Relaxed structures from a DFT study of these cases:
- MoO2Cl2 adsorbed on a full inhibitor layer of butanoic acid (bound by nPrCOOH + OH* → C4H7O2* + H2O; 4.5 per nm²) on amorphous Al2O3 with 7.2 OH per nm²
- the reaction [C4H7O2]* + MoO2Cl2 → Cl* + [C4H7O2]MoO2Cl* at a full inhibitor layer of butanoic acid (bound by nPrCOOH + OH* → C4H7O2* + H2O; 4.5 per nm²) on amorphous Al2O3 with 7.2 OH per nm²
- the reaction O-H* + MoO2Cl2 → O-MoO2Cl* + HCl at a full inhibitor layer of butanoic acid (bound by nPrCOOH + OH* → C4H7O2* + H2O; 4.5 per nm²) on amorphous Al2O3 with 7.2 OH per nm²
- MoO2Cl2 adsorbed on a full inhibitor layer of butanoic acid (bound by nPrCOOH + OH* → C4H7O2* + H2O; 4.5 per nm²), less one molecule per cell, on amorphous Al2O3 with 7.2 OH per nm²
- the reaction [C4H7O2]* + MoO2Cl2 → Cl* + [C4H7O2]MoO2Cl* at a full inhibitor layer of butanoic acid (bound by nPrCOOH + OH* → C4H7O2* + H2O; 4.5 per nm²), less one molecule per cell, on amorphous Al2O3 with 7.2 OH per nm²
- the reaction O-H* + MoO2Cl2 → O-MoO2Cl* + HCl at a full inhibitor layer of butanoic acid (bound by nPrCOOH + OH* → C4H7O2* + H2O; 4.5 per nm²), less one molecule per cell, on amorphous Al2O3 with 7.2 OH per nm²

They can include metastable forms and reference structures, such as a clean host or a free molecule. Learned potentials proposed many of the starting structures, and made any amorphous part.

A slab (Al36C20Cl2H44MoO68), relaxed in r2SCAN+rVV10 with the first 52 atoms held:
171
Lattice="10.3634 0 0 -0.0736 10.699 0 0 0 30" pbc="T T F"
H 0.559 4.656 6
H 9.607 0.713 6.199
H 5.632 10.403 6.731
O 0.467 5.129 6.829
O 9.748 10.666 6.761
H 9.216 6.821 7.071
O 5.081 10.394 7.52
H 5.85 3.325 7.611
H 1.074 0.032 7.696
O 8.667 6.339 7.703
O 9.895 2.857 7.856
O 7.309 9.059 7.923
O 7.394 1.112 8.008
O 5.21 2.731 8.013
O 2.407 3.369 8.13
Al 9.449 4.684 8.081
Al 1.776 5.05 8.104
O 2.843 6.349 8.106
Al 8.641 10.293 8.097
O 1.708 0.529 8.281
Al 1.059 2.227 8.485
Al 5.694 1.061 8.626
O 7.882 4.029 8.639
O 9.609 8.793 8.656
Al 8.473 2.212 8.85
Al 5.698 9.097 8.78
Al 8.071 7.672 8.858
O 3.776 9.044 9.201
Al 3.864 3.176 9.336
O 0.419 4.942 9.326
O 9.387 0.712 9.424
Al 3.141 7.388 9.432
O 4.031 1.361 9.509
O 6.329 7.542 9.528
Al 2.936 10.63 9.5
O 5.972 10.427 9.972
Al 6.879 4.149 10.114
O 0.801 2.328 10.245
O 5.134 4.168 10.174
Al 10.305 8.272 10.16
O 1.593 7.613 10.329
O 9.011 7.104 10.36
O 7.605 2.534 10.503
O 2.728 4.054 10.619
Al 0.226 0.58 10.739
O 4.096 6.629 10.674
Al 0.954 4.024 10.781
O 1.936 10.629 10.955
O 7.274 5.504 11.122
Al 5.875 6.843 11.183
O 9.971 9.604 11.252
Al 4.009 4.947 11.604
Al 5.946 10.121 11.65
Al 8.88 5.95 11.718
O 10.063 4.577 11.954
Al 8.06 1.811 12.096
Al 1.979 7.258 12.066
O 6.395 8.414 12.175
O 9.782 1.314 12.258
O 4.419 10.492 12.489
O 7.003 0.497 12.562
O 2.474 5.643 12.58
O 5.239 5.96 12.614
O 0.259 7.447 12.657
Al 2.552 10.383 12.689
O 4.488 3.579 12.754
Al 10.077 9.164 12.904
O 2.735 8.509 13.039
O 2.302 1.462 13.166
O 7.598 3.12 13.163
O 0.875 10.238 13.549
O 8.627 5.962 13.554
Al 3.479 2.554 13.73
Al 5.987 3.304 13.736
Al 0.465 1.229 13.812
Al 9.716 4.385 13.797
Al 7.073 8.443 13.844
O 8.815 8.636 14.004
Al 5.186 0.162 14.098
O 0.24 2.922 14.346
Al 2.282 5.419 14.33
Al 5.148 6.13 14.312
O 5.014 1.878 14.446
Al 9.999 7.07 14.426
O 0.578 5.545 14.545
H 1.628 3.362 14.778
O 2.599 3.721 14.778
O 3.524 6.597 14.846
O 6.528 7.093 14.81
O 6.465 9.878 14.75
O 3.549 10.118 14.821
O 5.983 4.651 14.895
Al 2.784 8.341 14.906
O 9.151 1.001 15.043
Al 7.564 5.54 15.191
O 0.978 8.107 15.163
O 8.719 4.173 15.328
H 3.033 10.665 15.453
Al 7.808 10.666 15.629
O 1.6 1.026 15.704
Al 9.406 2.619 15.802
O 9.043 6.805 16.017
H 0.684 8.575 15.984
O 6.742 1.023 16.609
O 3.107 8.514 16.703
C 1.391 1.593 16.802
O 8.429 9.627 16.905
O 0.404 2.377 17.012
O 7.521 5.754 17.112
C 8.6 6.397 17.153
O 8.228 2.522 17.284
C 7.105 1.973 17.379
O 2.2 6.586 17.425
O 0.228 9.42 17.41
H 3.347 1.412 17.587
C 2.75 7.664 17.625
C 9.452 9.763 17.704
H 5.344 2.959 17.907
H 5.135 6.499 17.917
C 2.318 1.314 17.951
H 0.428 5.012 18.077
H 2.19 0.246 18.165
H 10.121 7.335 18.296
C 6.147 2.425 18.435
C 9.354 6.574 18.418
H 9.29 4.44 18.803
C 10.025 5.246 18.818
H 5.829 7.881 18.753
H 9.287 0.771 18.889
H 5.687 1.528 18.858
C 5.329 6.919 18.906
H 2.367 3.198 18.986
H 7.128 4.227 19.016
C 3.097 8.097 19.039
H 3.561 9.086 19.012
C 9.144 10.384 19.049
C 2.074 2.162 19.19
H 8.64 6.873 19.193
H 8.098 10.181 19.296
H 0.999 2.194 19.389
H 6.026 6.248 19.41
C 6.773 3.315 19.5
H 2.162 8.167 19.603
H 3.516 6.117 19.745
C 4.034 7.079 19.686
H 0.753 10.065 19.805
H 7.656 2.816 19.912
H 3.883 1.553 20.216
H 4.875 4.076 20.233
C 0.294 5.374 20.195
H 1.047 6.166 20.2
C 10.091 9.973 20.168
O 5.518 10.197 20.191
C 2.811 1.624 20.406
H 9.944 8.912 20.398
H 0.785 4.445 20.49
C 5.805 3.654 20.624
H 2.457 0.622 20.662
H 4.237 7.374 20.724
H 9.906 5.613 20.954
H 10.169 1.169 21.22
H 5.552 2.77 21.212
H 2.67 2.263 21.28
H 6.241 4.387 21.306
C 9.974 0.113 21.424
H 8.955 0.04 21.809
Mo 5.662 9.774 21.808
Cl 7.067 8.025 21.994
H 0.215 10.497 22.22
O 6.425 0.395 22.58
Cl 3.633 9.412 22.709

A slab (Al36C20Cl2H44MoO68), relaxed in r2SCAN+rVV10 with the first 52 atoms held:
171
Lattice="10.3634 0 0 -0.0736 10.699 0 0 0 30" pbc="T T F"
H 0.559 4.656 6
H 9.607 0.713 6.199
H 5.632 10.403 6.731
O 0.467 5.129 6.829
O 9.748 10.666 6.761
H 9.216 6.821 7.071
O 5.081 10.394 7.52
H 5.85 3.325 7.611
H 1.074 0.032 7.696
O 8.667 6.339 7.703
O 9.895 2.857 7.856
O 7.309 9.059 7.923
O 7.394 1.112 8.008
O 5.21 2.731 8.013
O 2.407 3.369 8.13
Al 9.449 4.684 8.081
Al 1.776 5.05 8.104
O 2.843 6.349 8.106
Al 8.641 10.293 8.097
O 1.708 0.529 8.281
Al 1.059 2.227 8.485
Al 5.694 1.061 8.626
O 7.882 4.029 8.639
O 9.609 8.793 8.656
Al 8.473 2.212 8.85
Al 5.698 9.097 8.78
Al 8.071 7.672 8.858
O 3.776 9.044 9.201
Al 3.864 3.176 9.336
O 0.419 4.942 9.326
O 9.387 0.712 9.424
Al 3.141 7.388 9.432
O 4.031 1.361 9.509
O 6.329 7.542 9.528
Al 2.936 10.63 9.5
O 5.972 10.427 9.972
Al 6.879 4.149 10.114
O 0.801 2.328 10.245
O 5.134 4.168 10.174
Al 10.305 8.272 10.16
O 1.593 7.613 10.329
O 9.011 7.104 10.36
O 7.605 2.534 10.503
O 2.728 4.054 10.619
Al 0.226 0.58 10.739
O 4.096 6.629 10.674
Al 0.954 4.024 10.781
O 1.936 10.629 10.955
O 7.274 5.504 11.122
Al 5.875 6.843 11.183
O 9.971 9.604 11.252
Al 4.009 4.947 11.604
Al 8.88 5.95 11.717
Al 5.945 10.125 11.656
O 10.058 4.574 11.95
Al 8.062 1.81 12.09
Al 1.977 7.257 12.066
O 6.389 8.414 12.18
O 9.784 1.317 12.252
O 4.422 10.491 12.516
O 7.024 0.487 12.555
O 2.471 5.643 12.579
O 5.241 5.954 12.61
O 0.253 7.442 12.65
Al 2.547 10.382 12.686
O 4.495 3.57 12.75
Al 10.079 9.16 12.904
O 2.732 8.513 13.038
O 2.303 1.453 13.174
O 7.603 3.116 13.163
O 8.622 5.957 13.553
O 0.872 10.239 13.553
Al 3.481 2.55 13.727
Al 5.99 3.294 13.737
Al 0.451 1.227 13.803
Al 9.707 4.378 13.79
Al 7.071 8.444 13.847
O 8.814 8.639 14.005
Al 5.175 0.149 14.135
O 0.258 2.926 14.333
Al 2.276 5.419 14.333
Al 5.152 6.122 14.306
Al 9.996 7.065 14.422
O 5.012 1.873 14.456
O 0.57 5.54 14.537
H 1.607 3.363 14.724
O 2.592 3.719 14.759
O 3.53 6.59 14.83
O 6.527 7.089 14.813
O 6.483 9.885 14.762
O 5.986 4.645 14.894
Al 2.782 8.327 14.908
O 3.558 10.094 14.873
O 9.192 1.01 15.04
O 0.974 8.105 15.142
Al 7.568 5.532 15.193
O 8.721 4.159 15.329
H 3.035 10.655 15.489
Al 7.852 10.666 15.622
O 1.649 1.064 15.756
Al 9.447 2.626 15.819
O 9.016 6.809 16.006
H 0.684 8.587 15.962
O 6.796 1.042 16.597
C 1.541 1.822 16.748
O 3.091 8.408 16.715
O 8.491 9.662 16.917
H 3.58 2.129 17.029
O 0.492 2.517 16.985
O 7.533 5.733 17.128
C 8.588 6.41 17.153
O 8.31 2.49 17.324
O 2.102 6.47 17.296
O 0.307 9.409 17.349
C 7.17 1.966 17.391
C 2.694 7.513 17.571
C 2.713 1.968 17.68
C 9.549 9.771 17.68
H 4.891 6.057 17.822
H 2.876 0.988 18.149
H 5.861 3.422 18.114
H 2.221 3.987 18.223
H -0.011 6.964 18.151
C 6.216 2.435 18.441
C 9.325 6.706 18.408
H 5.366 1.756 18.462
C 2.595 3.082 18.713
H 5.71 7.362 18.665
C 5.135 6.443 18.815
H 9.295 0.749 18.9
H 9.639 4.641 18.91
H 8.852 7.591 18.855
C 3.04 7.829 19.013
H 3.583 8.776 19.044
C 9.298 10.362 19.047
H 3.598 3.323 19.074
H 5.794 5.717 19.292
C 9.272 5.548 19.401
H 8.305 10.042 19.378
H 0.693 2.499 19.576
H 3.259 5.789 19.645
C 3.869 6.697 19.619
H 2.102 7.956 19.562
H 8.231 5.36 19.675
H 0.973 10.401 19.701
C 6.857 2.551 19.824
H 7.702 3.24 19.77
O 5.692 10.131 19.82
C 1.714 2.717 19.899
H 7.265 1.578 20.112
C 0.009 10.052 20.078
H 0.103 8.967 20.185
H 2.099 1.832 20.417
H 0.791 6.001 20.366
H 1.67 3.532 20.624
H 5.459 4.002 20.64
C 10.106 5.848 20.637
H 4.11 6.936 20.662
H 5.003 2.327 20.932
C 5.856 3.011 20.874
H 9.756 6.752 21.142
H 10.03 1.067 21.344
H 10.061 5.026 21.354
Mo 5.703 9.652 21.428
C 10.065 10.682 21.429
Cl 6.876 7.742 21.639
H 9.133 10.293 21.848
H 6.315 3.05 21.862
Cl 3.592 9.549 22.2
H 0.495 10.482 22.151
O 6.595 0.15 22.269

A slab (Al36C20H44O66), relaxed in r2SCAN+rVV10 with the first 52 atoms held:
166
Lattice="10.3634 0 0 -0.0736 10.699 0 0 0 30" pbc="T T F"
H 0.559 4.656 6
H 9.607 0.713 6.199
H 5.632 10.403 6.731
O 0.467 5.129 6.829
O 9.748 10.666 6.761
H 9.216 6.821 7.071
O 5.081 10.394 7.52
H 5.85 3.325 7.611
H 1.074 0.032 7.696
O 8.667 6.339 7.703
O 9.895 2.857 7.856
O 7.309 9.059 7.923
O 7.394 1.112 8.008
O 5.21 2.731 8.013
O 2.407 3.369 8.13
Al 9.449 4.684 8.081
Al 1.776 5.05 8.104
O 2.843 6.349 8.106
Al 8.641 10.293 8.097
O 1.708 0.529 8.281
Al 1.059 2.227 8.485
Al 5.694 1.061 8.626
O 7.882 4.029 8.639
O 9.609 8.793 8.656
Al 8.473 2.212 8.85
Al 5.698 9.097 8.78
Al 8.071 7.672 8.858
O 3.776 9.044 9.201
Al 3.864 3.176 9.336
O 0.419 4.942 9.326
O 9.387 0.712 9.424
Al 3.141 7.388 9.432
O 4.031 1.361 9.509
O 6.329 7.542 9.528
Al 2.936 10.63 9.5
O 5.972 10.427 9.972
Al 6.879 4.149 10.114
O 0.801 2.328 10.245
O 5.134 4.168 10.174
Al 10.305 8.272 10.16
O 1.593 7.613 10.329
O 9.011 7.104 10.36
O 7.605 2.534 10.503
O 2.728 4.054 10.619
Al 0.226 0.58 10.739
O 4.096 6.629 10.674
Al 0.954 4.024 10.781
O 1.936 10.629 10.955
O 7.274 5.504 11.122
Al 5.875 6.843 11.183
O 9.971 9.604 11.252
Al 4.009 4.947 11.604
Al 8.878 5.95 11.716
Al 5.944 10.123 11.653
O 10.059 4.577 11.949
Al 8.059 1.81 12.092
Al 1.98 7.261 12.067
O 6.391 8.414 12.178
O 9.78 1.314 12.253
O 4.421 10.493 12.506
O 7.012 0.493 12.559
O 2.472 5.644 12.575
O 5.24 5.955 12.611
O 4.494 3.57 12.749
O 0.259 7.448 12.657
Al 2.55 10.382 12.694
Al 10.079 9.161 12.904
O 2.735 8.513 13.043
O 2.3 1.456 13.173
O 7.601 3.119 13.16
O 8.624 5.962 13.55
O 0.871 10.239 13.559
Al 3.481 2.549 13.727
Al 5.989 3.3 13.735
Al 0.449 1.228 13.804
Al 9.707 4.384 13.79
Al 7.072 8.445 13.846
O 8.815 8.641 14.004
Al 5.185 0.157 14.119
O 0.252 2.928 14.329
Al 2.276 5.419 14.325
Al 5.148 6.126 14.308
Al 10.001 7.069 14.428
O 5.016 1.877 14.456
O 0.572 5.541 14.539
H 1.604 3.365 14.72
O 2.589 3.72 14.756
O 3.524 6.589 14.836
O 6.524 7.093 14.81
O 6.483 9.887 14.76
O 3.552 10.112 14.847
O 5.984 4.65 14.892
Al 2.787 8.333 14.916
O 9.18 1.015 15.04
Al 7.565 5.538 15.191
O 0.982 8.099 15.161
O 8.716 4.165 15.323
H 3.043 10.665 15.48
Al 7.853 10.658 15.626
O 1.638 1.076 15.762
Al 9.436 2.631 15.814
O 9.014 6.798 16.004
H 0.696 8.566 15.992
O 6.801 1.009 16.637
C 1.529 1.841 16.748
O 3.138 8.454 16.709
O 8.51 9.621 16.88
H 3.561 2.185 17.021
O 0.477 2.533 16.983
O 7.523 5.732 17.125
C 8.589 6.393 17.151
O 8.293 2.504 17.314
C 7.166 1.957 17.405
O 2.168 6.542 17.393
O 0.309 9.376 17.386
C 2.769 7.591 17.614
C 2.702 2.003 17.677
C 9.54 9.737 17.678
H 4.977 6.101 18.01
H 2.883 1.022 18.138
H 0.001 6.932 18.15
H 5.973 3.465 18.238
H 2.193 4.015 18.239
H 5.319 1.824 18.423
C 9.34 6.657 18.405
C 6.227 2.423 18.471
C 2.569 3.107 18.719
H 9.212 0.717 18.867
H 9.751 4.599 18.864
H 5.816 7.38 18.877
H 8.863 7.521 18.885
C 5.184 6.496 19.007
C 3.144 7.972 19.035
H 3.746 8.884 19.018
C 9.237 10.335 19.03
H 3.569 3.353 19.089
H 8.246 9.989 19.342
C 9.306 5.467 19.361
H 5.773 5.745 19.539
H 0.666 2.501 19.565
H 8.265 5.208 19.575
H 2.21 8.196 19.56
C 3.894 6.842 19.737
H 0.889 10.436 19.742
H 3.246 5.96 19.778
C 6.849 2.352 19.87
C 1.684 2.72 19.896
H 7.767 2.944 19.881
H 7.138 1.318 20.081
C 10.286 10.069 20.097
H 0.04 8.989 20.229
H 2.071 1.831 20.404
H 0.737 6.028 20.434
H 1.632 3.525 20.632
C 10.056 5.782 20.646
H 5.585 3.872 20.77
H 4.105 7.137 20.769
C 5.883 2.835 20.942
H 4.973 2.229 20.953
H 9.608 6.636 21.163
H 9.895 1.106 21.313
H 10.042 4.933 21.331
C 9.994 0.023 21.423
H 8.968 10.339 21.801
H 6.337 2.776 21.932
H 0.317 10.533 22.183

A slab (Al36C20H44O66), relaxed in r2SCAN+rVV10 with the first 52 atoms held:
166
Lattice="10.3634 0 0 -0.0736 10.699 0 0 0 30" pbc="T T F"
H 0.559 4.656 6
H 9.607 0.713 6.199
H 5.632 10.403 6.731
O 0.467 5.129 6.829
O 9.748 10.666 6.761
H 9.216 6.821 7.071
O 5.081 10.394 7.52
H 5.85 3.325 7.611
H 1.074 0.032 7.696
O 8.667 6.339 7.703
O 9.895 2.857 7.856
O 7.309 9.059 7.923
O 7.394 1.112 8.008
O 5.21 2.731 8.013
O 2.407 3.369 8.13
Al 9.449 4.684 8.081
Al 1.776 5.05 8.104
O 2.843 6.349 8.106
Al 8.641 10.293 8.097
O 1.708 0.529 8.281
Al 1.059 2.227 8.485
Al 5.694 1.061 8.626
O 7.882 4.029 8.639
O 9.609 8.793 8.656
Al 8.473 2.212 8.85
Al 5.698 9.097 8.78
Al 8.071 7.672 8.858
O 3.776 9.044 9.201
Al 3.864 3.176 9.336
O 0.419 4.942 9.326
O 9.387 0.712 9.424
Al 3.141 7.388 9.432
O 4.031 1.361 9.509
O 6.329 7.542 9.528
Al 2.936 10.63 9.5
O 5.972 10.427 9.972
Al 6.879 4.149 10.114
O 0.801 2.328 10.245
O 5.134 4.168 10.174
Al 10.305 8.272 10.16
O 1.593 7.613 10.329
O 9.011 7.104 10.36
O 7.605 2.534 10.503
O 2.728 4.054 10.619
Al 0.226 0.58 10.739
O 4.096 6.629 10.674
Al 0.954 4.024 10.781
O 1.936 10.629 10.955
O 7.274 5.504 11.122
Al 5.875 6.843 11.183
O 9.971 9.604 11.252
Al 4.009 4.947 11.604
Al 8.88 5.944 11.712
Al 5.945 10.132 11.665
O 10.064 4.574 11.949
Al 8.078 1.799 12.078
Al 1.991 7.221 12.088
O 9.81 1.336 12.244
O 6.366 8.408 12.172
O 7.121 0.42 12.516
O 5.282 5.906 12.568
O 4.43 10.498 12.572
O 4.503 3.536 12.73
O 2.502 5.638 12.68
O 0.257 7.445 12.658
Al 2.537 10.39 12.652
Al 10.09 9.161 12.9
O 2.713 8.551 13.016
O 2.322 1.446 13.196
O 7.59 3.071 13.171
O 8.64 5.953 13.554
O 0.876 10.248 13.551
Al 3.483 2.569 13.742
Al 5.983 3.27 13.725
Al 0.463 1.238 13.78
Al 9.774 4.398 13.792
Al 7.08 8.461 13.816
O 8.821 8.653 14.005
Al 5.117 0.127 14.215
Al 5.212 6.136 14.243
O 0.287 2.926 14.336
Al 9.994 7.069 14.42
O 5.002 1.861 14.483
O 0.581 5.56 14.537
Al 2.32 5.493 14.574
O 3.651 6.72 14.706
H 1.665 3.39 14.769
O 2.636 3.731 14.81
O 6.586 7.084 14.763
O 6.469 9.883 14.751
O 5.99 4.641 14.86
Al 2.803 8.34 14.867
O 9.212 1.005 15.026
O 3.571 10.044 15.034
Al 7.574 5.503 15.141
O 0.985 8.12 15.144
O 8.75 4.162 15.317
H 2.944 10.661 15.5
Al 7.866 10.652 15.571
O 1.68 1.027 15.767
Al 9.47 2.622 15.788
H 0.709 8.539 15.997
O 9.115 6.818 16.079
O 6.827 0.991 16.616
O 2.307 5.895 16.638
O 2.985 8.053 16.73
C 1.532 1.741 16.785
O 8.509 9.591 16.818
O 0.496 2.465 16.988
O 7.46 5.78 17.026
C 8.545 6.409 17.144
O 8.321 2.488 17.283
C 2.699 6.922 17.252
C 7.22 1.904 17.411
H 3.449 1.193 17.537
O 0.246 9.31 17.508
C 9.462 9.704 17.697
C 2.583 1.777 17.857
H 2.891 2.823 17.972
H 5.473 2.799 18.14
H 0.457 5.159 18.184
H 9.291 4.36 18.457
C 9.177 6.522 18.484
H 9.879 7.352 18.52
C 6.337 2.269 18.563
C 9.907 5.197 18.783
C 2.833 6.884 18.757
H 9.454 0.709 18.906
H 4.087 5.147 18.911
H 1.705 0.208 19.008
H 5.934 1.339 18.975
H 3.575 7.638 19.034
C 9.066 10.36 19.005
H 2.382 4.818 19.139
H 7.976 10.365 19.081
C 2.022 1.24 19.175
H 7.243 4.097 19.203
H 8.379 6.675 19.216
H 1.877 7.25 19.157
H 1.127 1.817 19.428
C 3.172 5.535 19.373
C 7.032 3.111 19.624
H 8.002 2.662 19.86
H 3.917 0.721 20.092
H 0.4 9.61 20.087
C 3.022 1.305 20.316
C 10.205 5.062 20.268
C 9.696 9.764 20.259
H 9.268 8.774 20.445
H 3.337 2.334 20.505
H 0.438 4.17 20.474
H 0.393 5.926 20.647
H 5.238 3.707 20.676
H 9.277 4.985 20.843
C 6.201 3.244 20.89
C 3.354 5.659 20.882
H 4.259 6.223 21.123
H 2.591 0.911 21.239
H 10.012 0.939 21.318
H 6.007 2.268 21.343
H 2.511 6.185 21.335
H 3.43 4.686 21.369
C 9.477 10.658 21.471
H 6.708 3.863 21.632
H 8.485 0.124 21.653
H 9.905 10.223 22.376

A slab (Al36C20ClH43MoO68), relaxed in r2SCAN+rVV10 with the first 52 atoms held:
169
Lattice="10.3634 0 0 -0.0736 10.699 0 0 0 30" pbc="T T F"
H 0.559 4.656 6
H 9.607 0.713 6.199
H 5.632 10.403 6.731
O 0.467 5.129 6.829
O 9.748 10.666 6.761
H 9.216 6.821 7.071
O 5.081 10.394 7.52
H 5.85 3.325 7.611
H 1.074 0.032 7.696
O 8.667 6.339 7.703
O 9.895 2.857 7.856
O 7.309 9.059 7.923
O 7.394 1.112 8.008
O 5.21 2.731 8.013
O 2.407 3.369 8.13
Al 9.449 4.684 8.081
Al 1.776 5.05 8.104
O 2.843 6.349 8.106
Al 8.641 10.293 8.097
O 1.708 0.529 8.281
Al 1.059 2.227 8.485
Al 5.694 1.061 8.626
O 7.882 4.029 8.639
O 9.609 8.793 8.656
Al 8.473 2.212 8.85
Al 5.698 9.097 8.78
Al 8.071 7.672 8.858
O 3.776 9.044 9.201
Al 3.864 3.176 9.336
O 0.419 4.942 9.326
O 9.387 0.712 9.424
Al 3.141 7.388 9.432
O 4.031 1.361 9.509
O 6.329 7.542 9.528
Al 2.936 10.63 9.5
O 5.972 10.427 9.972
Al 6.879 4.149 10.114
O 0.801 2.328 10.245
O 5.134 4.168 10.174
Al 10.305 8.272 10.16
O 1.593 7.613 10.329
O 9.011 7.104 10.36
O 7.605 2.534 10.503
O 2.728 4.054 10.619
Al 0.226 0.58 10.739
O 4.096 6.629 10.674
Al 0.954 4.024 10.781
O 1.936 10.629 10.955
O 7.274 5.504 11.122
Al 5.875 6.843 11.183
O 9.971 9.604 11.252
Al 4.009 4.947 11.604
Al 5.872 10.118 11.638
Al 8.876 5.954 11.707
O 10.045 4.585 11.93
Al 8.055 1.811 12.109
Al 2.018 7.231 12.1
O 6.421 8.454 12.151
O 9.758 1.284 12.255
O 6.885 0.531 12.606
O 5.294 5.942 12.573
O 0.282 7.444 12.631
Al 2.545 10.43 12.647
O 4.415 10.505 12.606
O 2.513 5.639 12.668
O 4.514 3.565 12.767
Al 10.166 9.158 12.897
O 2.739 8.579 13.036
O 7.597 3.127 13.144
O 2.359 1.459 13.177
O 8.608 6.023 13.537
O 0.915 10.266 13.539
Al 6.008 3.346 13.741
Al 3.522 2.543 13.782
Al 9.761 4.402 13.762
Al 7.191 8.507 13.766
Al 0.45 1.221 13.872
Al 5.53 0.256 14.016
O 8.908 8.667 14.023
Al 5.211 6.17 14.245
O 0.259 2.939 14.284
Al 10.025 7.078 14.405
O 5.095 1.89 14.497
O 0.57 5.561 14.491
Al 2.303 5.458 14.598
H 1.649 3.359 14.728
O 3.636 6.658 14.715
O 2.621 3.703 14.801
O 6.529 7.237 14.779
O 6.725 9.931 14.797
O 6.038 4.726 14.858
Al 2.893 8.304 14.876
O 9.157 1.017 14.991
O 1.017 8.143 15.078
Al 7.62 5.555 15.168
O 4.356 9.435 15.191
O 8.748 4.197 15.265
O 1.578 1.079 15.657
Al 9.409 2.635 15.751
H 0.74 8.622 15.881
Al 8.2 10.454 15.898
O 9.107 6.847 16.033
O 2.229 5.835 16.604
Mo 5.607 8.776 16.562
C 1.455 1.769 16.693
O 2.831 8.003 16.725
O 9.665 9.94 16.805
O 7.097 0.8 16.888
O 0.421 2.491 16.939
O 7.322 8.953 16.92
O 7.522 5.781 17.035
C 8.586 6.441 17.14
O 5.289 7.22 17.076
O 8.265 2.64 17.235
C 2.58 6.863 17.246
H 3.339 1.145 17.437
C 7.332 1.868 17.543
H 2.944 2.862 17.648
C 2.548 1.839 17.716
C 10.048 9.822 18.048
H 0.484 5.188 18.259
O 0.713 9.23 18.342
H 5.508 2.501 18.378
Cl 4.772 9.897 18.355
H 9.296 4.432 18.517
C 9.224 6.598 18.463
H 9.938 7.417 18.47
C 6.497 2.193 18.741
C 2.724 6.819 18.74
C 9.92 5.269 18.83
H 4.057 5.136 18.867
H 8.131 10.219 18.883
H 9.34 0.859 18.961
H 3.426 7.61 19.012
C 2.041 1.578 19.136
H 7.137 4.207 19.119
C 9.175 10.473 19.101
H 1.706 0.54 19.198
H 2.377 4.736 19.173
H 8.422 6.797 19.18
H 1.764 7.151 19.151
H 6.323 1.257 19.279
H 1.17 2.216 19.314
C 3.142 5.494 19.356
C 7.118 3.249 19.645
H 8.162 2.98 19.829
H 3.954 1.173 20.083
H 3.462 2.864 20.138
C 3.096 1.838 20.198
C 10.175 5.191 20.326
C 9.524 10.098 20.531
H 0.387 4.3 20.586
H 9.436 9.013 20.649
H 0.365 6.062 20.685
H 0.209 10.337 20.724
H 5.358 3.714 20.819
H 9.23 5.153 20.876
C 3.379 5.673 20.852
C 6.384 3.381 20.97
H 4.258 6.297 21.034
H 2.692 1.685 21.202
H 2.527 6.165 21.325
H 3.531 4.723 21.366
H 7.57 10.575 21.353
C 8.697 0.112 21.531
H 8.808 1.197 21.453
H 6.349 2.426 21.501
H 6.875 4.108 21.619
H 8.858 10.527 22.558
